Relaxed structures: Sc2GaPAs2

In Sc2GaPAs2, every Ga atom was replaced by Al, In or Tl. Each began in the structure of Sc2GaPAs2, and the atoms and the lattice relaxed within its symmetry.

Sc2InPAs2 (P-6m2), held on the lattice of Sc2GaPAs2, relaxed in PBEsol (VASP):
{"group": "P-6m2", "cell": {"a": 4.291, "c": 9.262}, "sites": [["As", "2i", "2/3", "1/3", 0.1446], ["In", "1f", "2/3", "1/3", 0.5], ["P", "1b", 0, 0, 0.5], ["Sc", "2g", 0, 0, 0.229]]}
